Relaxed structures: P41212 Ti5Si4(001) on P21/c ZrO2(11-1)

2 cells of Ti5Si4(001) on 2 of ZrO2(11-1), with [100] along [101]; the film is strained by +1.7% and −2.0% in the plane and +0.2% along its normal. The learned potential PET-MAD placed the film on the substrate, for up to three pairs of terminations. DFT then relaxed up to 6 Å on each side of the interface, with the rest of the substrate held and the rest of the film rigid, and the same atoms of each slab alone.

The interface (96 O, 32 Si, 40 Ti and 48 Zr atoms), relaxed in r2SCAN+rVV10:
216
Lattice="6.7735 0 0 -0.2732 13.1328 0 0 0 44.8" pbc="T T F"
O 4.405 2.139 6.968
O 0.881 8.705 6.968
O 1.409 1.271 7.416
O 4.66 7.837 7.416
O 6.147 4.508 7.504
O 2.624 11.074 7.504
O 6.006 0.114 7.896
Zr 6.158 2.23 7.86
O 2.483 6.681 7.896
Zr 2.635 8.797 7.86
O 3.123 4.295 8.117
Zr 4.511 5.889 8.135
O 6.373 10.862 8.117
Zr 0.987 12.456 8.135
Zr 3.013 2.236 8.399
Zr 1.161 5.181 8.414
Zr 6.263 8.803 8.399
Zr 4.411 11.747 8.414
O 3.235 0.074 8.93
O 6.485 6.64 8.93
O 1.008 3.197 9.114
O 4.258 9.763 9.114
O 4.978 2.363 9.466
O 1.455 8.929 9.466
O 4.263 6.176 10.104
O 0.74 12.743 10.104
O 1.466 5.456 10.496
O 4.716 12.023 10.496
O 2.77 2.034 10.69
O 6.02 8.6 10.69
Zr 6.24 6.392 11.035
Zr 2.717 12.959 11.035
O 6.053 4.342 11.184
O 2.53 10.908 11.184
Zr 1.247 3.399 11.271
Zr 4.497 9.965 11.271
Zr 4.729 2.778 11.458
Zr 1.206 9.344 11.458
O 6.696 1.851 11.587
O 3.173 8.418 11.587
Zr 2.964 6.395 11.729
Zr 6.215 12.961 11.729
O 3.222 4.189 12.051
O 6.472 10.755 12.051
O 4.497 0.752 12.234
O 0.974 7.318 12.234
O 4.926 6.53 12.612
O 1.403 13.096 12.612
O 1.028 3.821 13.296
O 4.278 10.387 13.296
O 4.98 3.032 13.674
O 1.457 9.599 13.674
O 2.736 6.17 13.864
O 5.986 12.737 13.864
Zr 2.99 3.955 14.195
Zr 6.24 10.522 14.195
O 2.789 1.919 14.351
O 6.039 8.486 14.351
Zr 4.752 1.017 14.458
Zr 1.229 7.583 14.458
Zr 1.475 0.35 14.616
Zr 4.726 6.917 14.616
O -0.085 6.014 14.724
O 3.165 12.581 14.724
Zr 6.487 3.979 14.88
Zr 2.964 10.545 14.88
O -0.032 1.763 15.211
O 3.218 8.33 15.211
O 4.497 4.901 15.401
O 0.974 11.468 15.401
O 1.676 4.113 15.778
O 4.926 10.679 15.778
O 4.551 1.404 16.463
O 1.028 7.971 16.463
O 1.73 0.616 16.84
O 4.98 7.182 16.84
O 6.259 3.754 17.03
O 2.736 10.32 17.03
Zr 6.514 1.538 17.362
Zr 2.99 8.105 17.362
O 2.789 6.069 17.517
O 6.039 12.636 17.517
Zr 4.752 5.167 17.625
Zr 1.229 11.733 17.625
Zr 1.475 4.5 17.783
Zr 4.726 11.067 17.783
O 3.438 3.598 17.891
O -0.085 10.164 17.891
Zr 3.237 1.562 18.046
Zr 6.487 8.128 18.046
O -0.032 5.913 18.378
O 3.218 12.479 18.378
O 1.247 2.485 18.568
O 4.497 9.051 18.568
O 5.2 1.696 18.945
O 1.676 8.263 18.945
O 4.551 5.554 19.63
O 1.028 12.12 19.63
O 1.705 4.782 20.006
O 4.98 11.334 20.019
O 3.012 1.316 20.204
O 6.259 7.911 20.19
Zr 6.501 5.695 20.523
Zr 2.98 12.251 20.542
O 6.29 3.665 20.692
O 2.804 10.228 20.728
Zr 1.49 2.743 20.777
Zr 4.756 9.317 20.803
Zr 4.991 2.084 20.946
Zr 1.478 8.66 20.945
O 0.172 1.161 21.024
O 3.423 7.761 21.021
Zr 3.213 5.725 21.195
Zr 6.51 12.269 21.233
O 3.476 3.499 21.503
O -0.017 10.066 21.538
O 4.777 0.027 21.771
O 1.233 6.672 21.756
O 5.168 5.966 22.079
O 1.667 12.389 22.167
O 1.267 3.06 22.745
O 4.642 9.618 22.844
O 5.182 2.3 23.106
O 1.679 8.889 23.176
O 2.951 5.402 23.29
O 6.276 11.988 23.426
Zr 3.209 3.221 23.657
Zr 6.56 9.845 23.706
O 3.003 1.166 23.826
Zr 4.958 0.297 23.899
Zr 1.561 6.88 23.945
O 0.187 5.338 23.968
Zr 4.942 6.114 24.073
Zr 1.465 12.737 24.219
Zr 6.668 3.36 24.292
O 6.376 7.795 24.284
O 3.461 11.867 24.283
O 3.531 7.582 24.43
Zr 3.324 9.759 24.464
O 0.126 1.076 24.639
O 4.738 4.205 24.731
O 1.358 10.688 24.977
O 1.846 3.508 25.184
O 5.303 9.889 25.419
Ti 5.968 8.131 26.267
Ti 6.43 1.209 26.486
Si 3.938 1.414 26.877
Ti 1.506 10.19 26.928
Ti 1.459 3.747 26.98
Si 3.337 8.296 26.991
Si 6.401 5.662 27.073
Ti 4.846 10.237 27.537
Si 6.485 12.074 27.483
Ti 5.133 3.606 27.69
Ti 1.853 0.443 27.901
Ti 1.502 6.998 27.886
Si 3.072 5.024 28.436
Si 0.078 8.911 28.544
Si 2.949 11.545 28.513
Si 0.352 2.294 28.66
Ti 4.911 7.019 28.793
Ti 5.207 0.344 28.997
Ti 2.937 2.535 29.282
Ti 2.675 9.109 29.37
Ti 0.65 4.675 29.762
Ti 0.577 11.203 29.846
Si 2.595 6.653 30.147
Si 2.776 0.084 30.178
Si 5.245 9.291 30.217
Si 5.44 2.725 30.274
Ti 3.989 4.64 30.821
Ti 0.725 1.356 30.94
Ti 0.54 7.934 30.878
Ti 3.838 11.191 30.88
Si 5.973 5.991 31.469
Si 5.843 12.557 31.466
Si 2.021 3.357 31.608
Si 1.863 9.915 31.658
Ti 4.051 1.405 32.027
Ti 3.915 7.972 32.027
Ti 1.758 5.807 32.41
Ti 1.621 12.373 32.41
Ti 6.377 3.68 32.798
Ti 6.24 10.247 32.798
Si 4.297 5.634 33.16
Si 4.161 12.2 33.16
Si 1.64 1.716 33.346
Si 1.504 8.283 33.346
Ti 6.477 0.353 33.887
Ti 3.028 3.673 33.947
Ti 6.34 6.919 33.887
Ti 2.891 10.239 33.947
Si 5.025 2.325 34.52
Si 4.889 8.891 34.52
Si 0.901 4.955 34.672
Si 0.765 11.522 34.672
Ti 3.094 0.334 34.987
Ti 2.958 6.901 34.987
Ti 5.154 4.797 35.432
Ti 5.017 11.363 35.432
Ti 0.633 2.644 35.962
Ti 0.496 9.211 35.962
Si 5.515 0.732 36.226
Si 5.378 7.299 36.226
Si 2.578 4.547 36.299
Si 2.441 11.113 36.299
Ti 4.062 2.666 36.93
Ti 3.925 9.232 36.93
Ti 0.529 5.917 36.996
Ti 0.393 12.483 36.996
Si 2.231 1.155 37.473
Si 2.095 7.721 37.473
Ti 3.972 5.959 37.764
Ti 3.836 12.525 37.764
Si 5.836 4.128 37.871
Si 5.699 10.694 37.871

The strained slab of P41212 Ti5Si4(001) alone (32 Si and 40 Ti atoms), relaxed in r2SCAN+rVV10:
72
Lattice="6.7735 0 0 -0.2732 13.1328 0 0 0 25.6" pbc="T T F"
Ti 6.164 1.444 7.078
Ti 6.027 8.01 7.078
Si 3.679 1.881 7.504
Si 3.543 8.447 7.504
Ti 1.589 3.613 7.666
Ti 1.452 10.179 7.666
Si 6.556 5.55 7.799
Si 6.42 12.116 7.799
Ti 1.786 0.501 8.41
Ti 1.649 7.067 8.41
Ti 5.091 3.721 8.536
Ti 4.955 10.287 8.536
Si 3.037 5.041 9.118
Si 2.9 11.608 9.118
Si 0.276 2.283 9.26
Si 0.139 8.85 9.26
Ti 5.13 0.408 9.473
Ti 4.994 6.974 9.473
Ti 2.865 2.561 9.98
Ti 2.728 9.127 9.98
Ti 0.658 4.655 10.432
Ti 0.521 11.221 10.432
Si 2.737 0.107 10.772
Si 2.601 6.674 10.772
Si 5.426 2.722 10.944
Si 5.289 9.288 10.944
Ti 3.964 4.642 11.477
Ti 3.828 11.209 11.477
Ti 0.701 1.348 11.563
Ti 0.564 7.915 11.563
Si 5.954 5.996 12.101
Si 5.817 12.562 12.101
Si 1.994 3.355 12.273
Si 1.857 9.921 12.273
Ti 4.034 1.409 12.664
Ti 3.897 7.975 12.664
Ti 1.74 5.81 13.048
Ti 1.603 12.377 13.048
Ti 6.359 3.684 13.435
Ti 6.223 10.25 13.435
Si 4.28 5.637 13.798
Si 4.143 12.204 13.798
Si 1.623 1.72 13.983
Si 1.486 8.286 13.983
Ti 6.459 0.356 14.525
Ti 6.323 6.923 14.525
Ti 3.01 3.676 14.585
Ti 2.874 10.242 14.585
Si 5.008 2.328 15.158
Si 4.871 8.895 15.158
Si 0.884 4.959 15.309
Si 0.747 11.525 15.309
Ti 3.077 0.338 15.625
Ti 2.94 6.904 15.625
Ti 5.136 4.8 16.07
Ti 5 11.366 16.07
Ti 0.615 2.648 16.599
Ti 0.479 9.214 16.599
Si 5.497 0.736 16.863
Si 2.561 4.55 16.936
Si 5.361 7.302 16.863
Si 2.424 11.117 16.936
Ti 4.044 2.669 17.567
Ti 0.512 5.92 17.633
Ti 3.908 9.236 17.567
Ti 0.375 12.486 17.633
Si 2.214 1.158 18.11
Si 2.077 7.724 18.11
Ti 3.955 5.962 18.401
Ti 3.818 12.528 18.401
Si 5.818 4.131 18.509
Si 5.682 10.698 18.509

The interface (96 O, 32 Si, 40 Ti and 48 Zr atoms), relaxed in r2SCAN+rVV10:
216
Lattice="6.7735 0 0 -0.2732 13.1328 0 0 0 44.8" pbc="T T F"
O 4.405 2.139 6.975
O 0.881 8.705 6.975
O 1.409 1.271 7.423
O 4.66 7.837 7.423
O 6.147 4.508 7.511
O 2.624 11.074 7.511
O 6.006 0.114 7.903
Zr 6.158 2.23 7.866
O 2.483 6.681 7.903
Zr 2.635 8.797 7.866
O 3.123 4.295 8.124
Zr 4.511 5.889 8.142
O 6.373 10.862 8.124
Zr 0.987 12.456 8.142
Zr 3.013 2.236 8.406
Zr 1.161 5.181 8.421
Zr 6.263 8.803 8.406
Zr 4.411 11.747 8.421
O 3.235 0.074 8.937
O 6.485 6.64 8.937
O 1.008 3.197 9.12
O 4.258 9.763 9.12
O 4.978 2.363 9.472
O 1.455 8.929 9.472
O 4.263 6.176 10.111
O 0.74 12.743 10.111
O 1.466 5.456 10.503
O 4.716 12.023 10.503
O 2.77 2.034 10.697
O 6.02 8.6 10.697
Zr 6.24 6.392 11.042
Zr 2.717 12.959 11.042
O 6.053 4.342 11.19
O 2.53 10.908 11.19
Zr 1.247 3.399 11.278
Zr 4.497 9.965 11.278
Zr 4.729 2.778 11.464
Zr 1.206 9.344 11.464
O 6.696 1.851 11.594
O 3.173 8.418 11.594
Zr 2.964 6.395 11.736
Zr 6.215 12.961 11.736
O 3.222 4.189 12.058
O 6.472 10.755 12.058
O 4.497 0.752 12.241
O 0.974 7.318 12.241
O 4.926 6.53 12.618
O 1.403 13.096 12.618
O 1.028 3.821 13.303
O 4.278 10.387 13.303
O 4.98 3.032 13.68
O 1.457 9.599 13.68
O 2.736 6.17 13.87
O 5.986 12.737 13.87
Zr 2.99 3.955 14.201
Zr 6.24 10.522 14.201
O 2.789 1.919 14.357
O 6.039 8.486 14.357
Zr 4.752 1.017 14.465
Zr 1.229 7.583 14.465
Zr 1.475 0.35 14.623
Zr 4.726 6.917 14.623
O -0.085 6.014 14.731
O 3.165 12.581 14.731
Zr 6.487 3.979 14.886
Zr 2.964 10.545 14.886
O -0.032 1.763 15.217
O 3.218 8.33 15.217
O 4.497 4.901 15.407
O 0.974 11.468 15.407
O 1.676 4.113 15.785
O 4.926 10.679 15.785
O 4.551 1.404 16.469
O 1.028 7.971 16.469
O 1.73 0.616 16.847
O 4.98 7.182 16.847
O 6.259 3.754 17.037
O 2.736 10.32 17.037
Zr 6.514 1.538 17.368
Zr 2.99 8.105 17.368
O 2.789 6.069 17.524
O 6.039 12.636 17.524
Zr 4.752 5.167 17.632
Zr 1.229 11.733 17.632
Zr 1.475 4.5 17.79
Zr 4.726 11.067 17.79
O 3.438 3.598 17.897
O -0.085 10.164 17.897
Zr 3.237 1.562 18.053
Zr 6.487 8.128 18.053
O -0.032 5.913 18.384
O 3.218 12.479 18.384
O 1.247 2.485 18.574
O 4.497 9.051 18.574
O 5.2 1.696 18.952
O 1.676 8.263 18.952
O 4.551 5.554 19.636
O 1.028 12.12 19.636
O 1.726 4.786 20.022
O 4.969 11.321 20.005
O 2.998 1.348 20.192
O 6.261 7.897 20.21
Zr 2.977 12.254 20.53
O 6.301 3.66 20.648
Zr 6.516 5.693 20.551
O 2.797 10.216 20.718
Zr 1.486 2.76 20.799
Zr 4.754 9.314 20.806
Zr 4.977 2.107 20.943
Zr 1.481 8.644 20.959
O 0.176 1.208 21.082
O 3.449 7.744 21.069
Zr 3.24 5.708 21.226
Zr 6.459 12.293 21.182
O 3.467 3.501 21.545
O -0.028 10.058 21.547
O 4.771 0.098 21.697
O 1.253 6.644 21.776
O 1.611 12.453 22.038
O 5.241 5.793 22.19
O 1.242 3.241 22.799
O 4.622 9.683 22.831
O 5.207 2.338 23.169
O 1.689 8.975 23.173
O 2.994 5.446 23.338
O 6.203 12.06 23.313
O 3.053 1.252 23.665
Zr 3.232 3.298 23.705
Zr 6.515 9.794 23.684
O 3.433 11.841 23.802
Zr 4.974 0.279 23.894
Zr 1.614 6.929 24.006
O 6.384 7.754 23.966
Zr 1.396 12.916 23.993
Zr 4.957 6.271 24.175
O 3.588 7.769 24.314
Zr 6.686 3.196 24.378
Zr 3.21 9.91 24.361
O 0.367 5.318 24.638
O 0.184 1.089 24.696
O 1.231 10.934 24.737
O 4.764 4.245 24.895
O 1.91 3.197 25.318
O 5.151 10.104 25.476
Ti 1.303 4.754 26.432
Si 3.082 6.687 26.509
Si 3.057 13.099 26.487
Ti 1.162 11.107 26.647
Si 5.958 9.234 26.839
Ti 1.419 1.51 26.997
Ti 4.545 4.686 27.032
Si 6.199 2.902 27.192
Ti 4.477 11.226 27.237
Ti 1.18 7.966 27.42
Si 6.544 6.011 28.011
Si 6.484 12.697 27.965
Si 2.736 3.355 28.155
Si 2.626 9.857 28.161
Ti 4.618 1.409 28.441
Ti 4.514 7.957 28.512
Ti 2.354 5.826 28.884
Ti 2.257 12.398 28.887
Ti 0.11 10.325 29.296
Ti 0.348 3.735 29.4
Si 4.869 5.604 29.599
Si 4.793 12.212 29.609
Si 2.248 1.717 29.744
Si 2.12 8.295 29.855
Ti 0.319 0.375 30.396
Ti 0.143 6.937 30.367
Ti 3.594 3.679 30.509
Ti 3.502 10.274 30.498
Si 5.62 2.335 30.957
Si 5.498 8.91 30.966
Si 1.559 5.033 31.191
Si 1.42 11.572 31.167
Ti 3.671 0.39 31.485
Ti 3.562 6.954 31.501
Ti 5.769 4.83 31.933
Ti 5.632 11.396 31.933
Ti 1.243 2.664 32.327
Ti 1.107 9.231 32.327
Si 6.058 0.721 32.7
Si 5.921 7.288 32.7
Si 3.204 4.628 32.888
Si 3.068 11.195 32.888
Ti 4.682 2.729 33.378
Ti 4.545 9.296 33.378
Ti 1.165 6.011 33.461
Ti 1.028 12.577 33.461
Si 2.686 1.359 34.035
Si 2.549 7.925 34.035
Si 6.668 3.969 34.203
Si 6.531 10.536 34.203
Ti 4.638 5.972 34.556
Ti 4.501 12.538 34.556
Ti 0.14 1.537 34.979
Ti 0.003 8.103 34.979
Ti 2.304 3.659 35.44
Ti 2.168 10.226 35.44
Si 4.334 1.791 35.699
Si 4.197 8.358 35.699
Si 0.249 5.646 35.829
Si 0.112 12.212 35.829
Ti 2.401 0.368 36.456
Ti 2.265 6.934 36.456
Ti 5.752 3.608 36.585
Ti 5.616 10.174 36.585
Si 3.811 5.081 37.092
Si 3.674 11.647 37.092
Ti 5.667 0.474 37.31
Ti 5.53 7.041 37.31
Si 0.946 2.205 37.411
Si 0.81 8.772 37.411
Ti 3.433 2.633 37.885
Ti 3.296 9.2 37.885

The strained slab of P41212 Ti5Si4(001) alone (32 Si and 40 Ti atoms), relaxed in r2SCAN+rVV10:
72
Lattice="6.7735 0 0 -0.2732 13.1328 0 0 0 25.6" pbc="T T F"
Si 3.037 6.53 7.024
Si 2.9 13.096 7.024
Ti 1.224 4.682 7.166
Ti 1.087 11.248 7.166
Si 6.178 2.903 7.459
Si 6.041 9.469 7.459
Ti 4.519 4.704 7.886
Ti 4.382 11.27 7.886
Ti 1.309 1.377 7.95
Ti 1.172 7.944 7.95
Si 6.524 6.058 8.637
Si 6.387 12.624 8.637
Si 2.653 3.33 8.728
Si 2.516 9.897 8.728
Ti 4.599 1.422 8.962
Ti 4.462 7.988 8.962
Ti 2.317 5.829 9.493
Ti 2.18 12.395 9.493
Ti 0.248 3.727 9.961
Ti 0.111 10.294 9.961
Si 4.845 5.678 10.247
Si 4.708 12.244 10.247
Si 2.232 1.732 10.397
Si 2.095 8.298 10.397
Ti 0.278 0.39 11.007
Ti 0.142 6.957 11.007
Ti 3.585 3.713 11.079
Ti 3.449 10.28 11.079
Si 5.575 2.341 11.565
Si 5.439 8.908 11.565
Si 1.516 5.017 11.782
Si 1.379 11.584 11.782
Ti 3.628 0.406 12.123
Ti 3.491 6.973 12.123
Ti 5.727 4.834 12.54
Ti 5.59 11.401 12.54
Ti 1.201 2.669 12.934
Ti 1.065 9.235 12.934
Si 6.016 0.725 13.308
Si 5.879 7.292 13.308
Si 3.162 4.633 13.495
Si 3.026 11.199 13.495
Ti 4.64 2.733 13.985
Ti 4.503 9.3 13.985
Ti 1.123 6.015 14.068
Ti 0.986 12.581 14.068
Si 2.644 1.363 14.642
Si 2.507 7.929 14.642
Si 6.626 3.973 14.81
Si 6.489 10.54 14.81
Ti 4.596 5.976 15.163
Ti 4.459 12.543 15.163
Ti 0.098 1.541 15.586
Ti -0.039 8.108 15.586
Ti 2.262 3.664 16.047
Ti 2.126 10.23 16.047
Si 4.292 1.796 16.306
Si 4.155 8.362 16.306
Si 0.207 5.65 16.436
Si 0.07 12.217 16.436
Ti 2.359 0.372 17.064
Ti 2.223 6.939 17.064
Ti 5.71 3.612 17.192
Ti 5.574 10.178 17.192
Si 3.769 5.085 17.699
Si 3.632 11.651 17.699
Ti 5.625 0.479 17.918
Ti 5.488 7.045 17.918
Si 0.904 2.209 18.018
Si 0.768 8.776 18.018
Ti 3.391 2.638 18.492
Ti 3.254 9.204 18.492

The interface (96 O, 32 Si, 40 Ti and 48 Zr atoms), relaxed in r2SCAN+rVV10:
216
Lattice="6.7735 0 0 -0.2732 13.1328 0 0 0 44.8" pbc="T T F"
O 4.405 2.139 7.04
O 0.881 8.705 7.04
O 1.409 1.271 7.487
O 4.66 7.837 7.487
O 6.147 4.508 7.575
O 2.624 11.074 7.575
Zr 6.158 2.23 7.931
Zr 2.635 8.797 7.931
O 6.006 0.114 7.968
O 2.483 6.681 7.968
O 3.123 4.295 8.188
Zr 4.511 5.889 8.207
O 6.373 10.862 8.188
Zr 0.987 12.456 8.207
Zr 3.013 2.236 8.47
Zr 1.161 5.181 8.486
Zr 6.263 8.803 8.47
Zr 4.411 11.747 8.486
O 3.235 0.074 9.001
O 6.485 6.64 9.001
O 1.008 3.197 9.185
O 4.258 9.763 9.185
O 4.978 2.363 9.537
O 1.455 8.929 9.537
O 4.263 6.176 10.175
O 0.74 12.743 10.175
O 1.466 5.456 10.567
O 4.716 12.023 10.567
O 2.77 2.034 10.761
O 6.02 8.6 10.761
Zr 6.24 6.392 11.106
Zr 2.717 12.959 11.106
Zr 1.247 3.399 11.343
O 6.053 4.342 11.255
Zr 4.497 9.965 11.343
O 2.53 10.908 11.255
Zr 4.729 2.778 11.529
Zr 1.206 9.344 11.529
O 6.696 1.851 11.658
O 3.173 8.418 11.658
Zr 2.964 6.395 11.8
Zr 6.215 12.961 11.8
O 3.222 4.189 12.122
O 6.472 10.755 12.122
O 4.497 0.752 12.305
O 0.974 7.318 12.305
O 4.926 6.53 12.683
O 1.403 13.096 12.683
O 1.028 3.821 13.367
O 4.278 10.387 13.367
O 4.98 3.032 13.745
O 1.457 9.599 13.745
O 2.736 6.17 13.935
O 5.986 12.737 13.935
Zr 2.99 3.955 14.266
Zr 6.24 10.522 14.266
O 2.789 1.919 14.422
O 6.039 8.486 14.422
Zr 4.752 1.017 14.529
Zr 1.229 7.583 14.529
Zr 1.475 0.35 14.688
Zr 4.726 6.917 14.688
O -0.085 6.014 14.795
O 3.165 12.581 14.795
Zr 6.487 3.979 14.951
Zr 2.964 10.545 14.951
O -0.032 1.763 15.282
O 3.218 8.33 15.282
O 4.497 4.901 15.472
O 0.974 11.468 15.472
O 1.676 4.113 15.85
O 4.926 10.679 15.85
O 4.551 1.404 16.534
O 1.028 7.971 16.534
O 1.73 0.616 16.912
O 4.98 7.182 16.912
O 6.259 3.754 17.102
O 2.736 10.32 17.102
Zr 6.514 1.538 17.433
Zr 2.99 8.105 17.433
O 2.789 6.069 17.588
O 6.039 12.636 17.588
Zr 4.752 5.167 17.696
Zr 1.229 11.733 17.696
Zr 1.475 4.5 17.854
Zr 4.726 11.067 17.854
O 3.438 3.598 17.962
O -0.085 10.164 17.962
Zr 3.237 1.562 18.117
Zr 6.487 8.128 18.117
O -0.032 5.913 18.449
O 3.218 12.479 18.449
O 1.247 2.485 18.639
O 4.497 9.051 18.639
O 5.2 1.696 19.016
O 1.676 8.263 19.016
O 4.551 5.554 19.701
O 1.028 12.12 19.701
O 1.727 4.766 20.085
O 4.973 11.354 20.073
O 6.258 7.909 20.248
O 3.005 1.321 20.292
Zr 6.514 5.676 20.579
Zr 2.997 12.265 20.62
O 2.779 10.223 20.712
O 6.311 3.657 20.774
Zr 4.738 9.316 20.807
Zr 1.502 2.748 20.93
Zr 1.456 8.676 20.978
Zr 4.987 2.084 21.053
O 3.406 7.76 21.111
O 0.207 1.163 21.171
Zr 3.235 5.702 21.269
Zr 6.5 12.264 21.297
O 3.477 3.485 21.637
O -0.054 10.081 21.578
O 4.787 0.048 21.842
O 1.236 6.644 21.797
O 5.211 6.014 22.14
O 1.725 12.26 22.285
O 4.566 9.762 22.782
O 1.273 3.104 22.942
O 1.521 8.869 23.15
O 5.288 2.42 23.213
O 2.982 5.42 23.376
O 6.277 12.042 23.477
O 3.03 1.164 23.806
Zr 6.495 9.9 23.754
Zr 3.204 3.224 23.887
Zr 1.576 6.856 23.906
Zr 5.079 0.439 24.062
O 0.205 5.368 24.115
Zr 4.96 6.36 24.113
Zr 3.111 9.836 24.262
Zr 1.475 12.777 24.296
O 3.443 7.739 24.359
Zr -0.06 3.387 24.55
O 6.498 7.82 24.691
O 3.488 12.032 24.73
O 0.296 1.059 24.877
O 4.721 4.492 24.907
O 1.268 10.643 24.986
O 5.049 9.933 25.2
O 1.818 3.382 25.462
Si 4.588 2.246 26.253
Si 4.241 9.505 26.609
Ti 6.519 7.408 26.689
Ti 4.103 12.027 26.709
Ti 6.569 0.807 26.79
Ti 4.551 5.037 26.809
Ti 1.779 10.025 27.164
Ti 2.357 3.044 27.309
Si 0.137 5.059 27.565
Si 4.185 7.42 27.627
Si 6.502 11.58 27.614
Si 4.121 1.04 28.115
Ti 2.126 6.281 28.322
Ti 1.856 12.788 28.354
Ti 5.607 3.061 28.462
Ti 5.443 9.525 28.655
Si 0.788 8.315 28.939
Si 0.85 1.74 28.998
Si 3.576 4.424 29.128
Si 3.377 10.959 29.113
Ti 5.552 6.349 29.543
Ti 5.383 12.877 29.61
Ti 1.031 4.191 29.88
Ti 0.831 10.76 29.908
Ti 3.209 2.081 30.346
Ti 3.093 8.625 30.329
Si 1.26 0.092 30.711
Si 1.148 6.654 30.683
Si 5.213 4.017 30.871
Si 5.028 10.572 30.93
Ti 6.688 2.116 31.405
Ti 6.553 8.667 31.377
Ti 3.177 5.391 31.45
Ti 3.017 11.963 31.454
Si 4.696 0.743 32.033
Si 4.559 7.31 32.033
Si 1.894 3.377 32.203
Si 1.757 9.943 32.203
Ti 6.608 5.34 32.589
Ti 6.471 11.906 32.589
Ti 2.131 0.933 32.964
Ti 1.994 7.5 32.964
Ti 4.293 3.081 33.356
Ti 4.157 9.647 33.356
Si 6.357 1.127 33.724
Si 6.221 7.694 33.724
Si 2.266 5.023 33.885
Si 2.13 11.59 33.885
Ti 0.868 3.066 34.542
Ti 4.198 6.4 34.471
Ti 0.732 9.632 34.542
Ti 4.061 12.966 34.471
Si 5.64 4.427 35.099
Si 5.503 10.993 35.099
Si 2.979 1.793 35.245
Si 2.842 8.359 35.245
Ti 0.806 6.396 35.482
Ti 0.669 12.963 35.482
Ti 5.488 1.982 36.035
Ti 5.352 8.548 36.035
Ti 3.247 4.164 36.316
Ti 3.111 10.73 36.316
Si 1.274 2.059 36.944
Si 5.275 6.06 36.856
Si 1.137 8.626 36.944
Si 5.138 12.626 36.856
Ti 6.654 4.039 37.447
Ti 6.517 10.605 37.447
Ti 3.42 0.808 37.515
Ti 3.284 7.374 37.515
Si 1.689 5.598 37.816
Si 1.552 12.165 37.816

The strained slab of P41212 Ti5Si4(001) alone (32 Si and 40 Ti atoms), relaxed in r2SCAN+rVV10:
72
Lattice="6.7735 0 0 -0.2732 13.1328 0 0 0 25.6" pbc="T T F"
Si 4.746 2.559 6.954
Si 4.61 9.127 6.954
Ti 6.577 0.806 7.646
Ti 6.441 7.373 7.646
Ti 4.448 5.154 7.697
Ti 4.311 11.721 7.697
Si 0.135 4.963 8.327
Si -0.002 11.529 8.327
Ti 2.444 3.004 8.386
Ti 2.308 9.57 8.386
Si 4.195 1.012 8.647
Si 4.059 7.578 8.645
Ti 2.116 6.212 9.218
Ti 1.979 12.778 9.218
Ti 5.62 3.002 9.358
Ti 5.483 9.568 9.358
Si 0.863 1.653 9.846
Si 0.727 8.219 9.846
Si 3.631 4.417 10.012
Si 3.495 10.984 10.012
Ti 5.559 6.318 10.371
Ti 5.423 12.884 10.371
Ti 1.053 4.135 10.73
Ti 0.917 10.701 10.73
Ti 3.271 2.018 11.17
Ti 3.134 8.584 11.17
Si 1.305 0.026 11.553
Si 1.168 6.592 11.553
Si 5.257 3.979 11.735
Si 5.121 10.545 11.735
Ti 6.722 2.061 12.252
Ti 3.211 5.352 12.316
Ti 6.585 8.627 12.252
Ti 3.074 11.919 12.317
Si 4.735 0.7 12.884
Si 4.599 7.267 12.884
Si 1.933 3.334 13.054
Si 1.797 9.9 13.054
Ti 6.647 5.297 13.439
Ti 6.511 11.863 13.439
Ti 2.17 0.89 13.814
Ti 2.034 7.457 13.814
Ti 4.333 3.038 14.207
Ti 4.196 9.604 14.207
Si 6.397 1.084 14.575
Si 6.26 7.651 14.575
Si 2.306 4.98 14.735
Si 2.169 11.547 14.735
Ti 4.238 6.357 15.321
Ti 4.101 12.923 15.321
Ti 0.908 3.023 15.392
Ti 0.771 9.589 15.392
Si 5.679 4.384 15.95
Si 5.543 10.95 15.95
Si 3.018 1.75 16.095
Si 2.882 8.316 16.095
Ti 0.845 6.353 16.333
Ti 0.709 12.92 16.333
Ti 5.528 1.939 16.886
Ti 5.391 8.505 16.886
Ti 3.287 4.121 17.167
Ti 3.15 10.687 17.167
Si 5.314 6.017 17.706
Si 5.178 12.583 17.706
Si 1.313 2.016 17.794
Si 1.177 8.583 17.794
Ti -0.08 3.996 18.298
Ti -0.217 10.562 18.298
Ti 3.46 0.765 18.365
Ti 3.323 7.331 18.365
Si 1.728 5.555 18.666
Si 1.592 12.122 18.666
